Relaxed structures: β-AlIn0.25Ga0.75O3/β-Al1.25Ga0.75O3 on β-Al0.75In0.25GaO3(010)

Each layer is strained to the substrate's lattice, and an alloy is one ordered cell. In a superlattice, the layers' middles were held while the interfaces relaxed.

Bulk beta-AlIn0.25Ga0.75O3, strained in its (010) plane (AlIn0.25Ga0.75O3), relaxed in r2SCAN:
{"group": "Pm", "cell": {"a": 5.79, "b": 3.005, "c": 12.268, "beta": 103.41}, "sites": [["Al", "1a", 0.1982, 0, 0.9064], ["Al", "1a", 0.3282, 0, 0.6683], ["Al", "1b", 0.298, 0.5, 0.1449], ["Al", "1b", 0.6827, 0.5, 0.8425], ["Ga", "1a", 0.7851, 0, 0.0822], ["Ga", "1b", 0.2176, 0.5, 0.4202], ["Ga", "1b", 0.8124, 0.5, 0.6076], ["In", "1a", 0.68, 0, 0.3413], ["O", "1a", 0.1037, 0, 0.1476], ["O", "1a", 0.2748, 0, 0.5095], ["O", "1a", 0.4325, 0, 0.8288], ["O", "1a", 0.5386, 0, 0.1576], ["O", "1a", 0.7584, 0, 0.5198], ["O", "1a", 0.8881, 0, 0.839], ["O", "1b", 0.131, 0.5, 0.6706], ["O", "1b", 0.2438, 0.5, 0.9863], ["O", "1b", 0.4063, 0.5, 0.316], ["O", "1b", 0.5677, 0.5, 0.6839], ["O", "1b", 0.7327, 0.5, 0.995], ["O", "1b", 0.9203, 0.5, 0.3323]]}

A superlattice of the two layers (33 Al, 20 Ga, 3 In and 84 O atoms), relaxed in r2SCAN:
140
Lattice="5.79 0 0 -2.8458 11.9334 0 0 0 20.7046" pbc="T T T"
Al 2.961 4.027 0.034
Al 1.383 1.837 1.424
O 1.592 3.833 1.447
Ga 0.004 4.893 1.434
Ga 2.932 7.05 1.434
O -1.22 7.921 1.444
O 1.344 8.096 1.43
Al 1.544 10.081 1.427
O -1.337 11.884 1.36
O 4.282 0.057 1.453
O 4.154 4.03 1.471
Al 4.357 1.068 2.905
O 0.183 1.855 2.889
O 2.8 2.051 2.895
Al 2.968 4.034 2.916
O 2.854 5.941 2.899
O 0.084 5.988 2.905
Al -0.019 7.886 2.905
O 0.184 9.858 2.908
O 2.716 10.037 2.902
Ga -1.421 10.859 2.882
O 1.516 0.011 4.366
O 4.292 0.067 4.366
Al 1.383 1.882 4.366
O 1.6 3.84 4.366
O 4.161 4.017 4.366
Ga 0.009 4.874 4.366
Ga 2.94 7.05 4.366
O -1.212 7.918 4.366
O 1.343 8.075 4.366
Al 1.535 10.078 4.366
Al 4.356 1.08 5.822
O 0.172 1.884 5.822
O 2.801 2.063 5.822
Al 2.974 4.035 5.822
O 2.864 5.934 5.822
O 0.086 5.986 5.822
Al -0.012 7.875 5.822
O 0.187 9.858 5.822
O 2.717 10.027 5.822
Ga -1.423 10.847 5.822
O 4.163 4.025 7.249
O 4.291 0.056 7.264
Al 1.382 1.855 7.286
O 1.598 3.838 7.27
Ga 0.008 4.889 7.286
Ga 2.937 7.05 7.282
O -1.216 7.921 7.275
O 1.344 8.078 7.276
Al 1.537 10.075 7.281
O -1.33 11.923 7.299
Al 4.346 1.053 8.724
O 0.175 1.809 8.745
O 2.796 2.029 8.739
Al 2.967 4.026 8.678
O 0.107 6.036 8.721
Al -0.013 7.911 8.728
O 0.185 9.854 8.726
O 2.718 9.998 8.745
O 2.867 5.961 8.769
Ga -1.428 10.833 8.773
O 4.271 3.994 10.002
O 1.537 3.804 10.065
O 1.423 11.929 10.138
Al 1.346 1.802 10.211
Ga 0.041 4.937 10.179
Ga 2.953 7.147 10.187
O -1.186 7.96 10.202
O 1.339 8.119 10.22
Al 1.541 10.061 10.225
O -1.37 11.855 10.295
In 2.991 4.074 11.641
Ga 4.326 0.993 11.679
O 0.175 1.833 11.7
O 2.682 1.905 11.709
O 0.11 6.027 11.676
O 2.894 6.178 11.731
Al -0.008 7.941 11.684
O 0.142 9.888 11.679
O 2.749 10.038 11.703
Al -1.431 10.825 11.729
Al 1.32 1.755 13.2
O 1.469 3.775 13.177
O 4.379 3.96 13.176
Ga 0.069 4.999 13.201
Ga 2.974 7.253 13.201
O -1.149 8.002 13.19
O 1.337 8.16 13.192
Al 1.553 10.055 13.198
O -1.396 11.785 13.212
O 1.411 11.88 13.182
Ga 4.312 0.981 14.695
O 0.18 1.762 14.695
O 2.67 1.88 14.695
In 2.966 4.073 14.695
O 0.141 6.081 14.695
O 2.912 6.203 14.695
Al -0.002 7.975 14.695
O 0.146 9.891 14.695
O 2.755 10.013 14.695
Al -1.432 10.817 14.695
Al 1.313 1.729 16.197
O 1.453 3.771 16.197
O 4.383 3.966 16.197
Ga 0.064 5.014 16.197
Ga 2.975 7.251 16.197
O -1.15 8.003 16.197
O 1.341 8.161 16.197
Al 1.555 10.054 16.197
O -1.395 11.77 16.197
O 1.411 11.873 16.197
Ga 4.323 0.974 17.716
O 0.179 1.802 17.707
O 2.678 1.89 17.693
In 2.985 4.062 17.748
O 0.108 6.031 17.731
O 2.891 6.175 17.67
Al -0.013 7.948 17.719
O 0.14 9.886 17.722
O 2.743 10.044 17.703
Al -1.432 10.824 17.694
Al 1.345 1.779 19.204
Ga 0.038 4.938 19.234
Ga 2.948 7.139 19.221
O -1.19 7.958 19.204
O 1.341 8.132 19.201
Al 1.548 10.067 19.197
O -1.374 11.809 19.17
O 1.533 3.799 19.336
O 1.415 11.93 19.27
O 4.259 4.001 19.399
O 2.86 5.963 20.647
Al -1.427 10.836 20.645
Al 4.343 1.048 20.691
O 0.172 1.804 20.668
O 2.792 2.025 20.674
O 0.102 6.038 20.696
Al -0.021 7.923 20.689
O 0.138 9.88 20.69
O 2.754 10.049 20.672
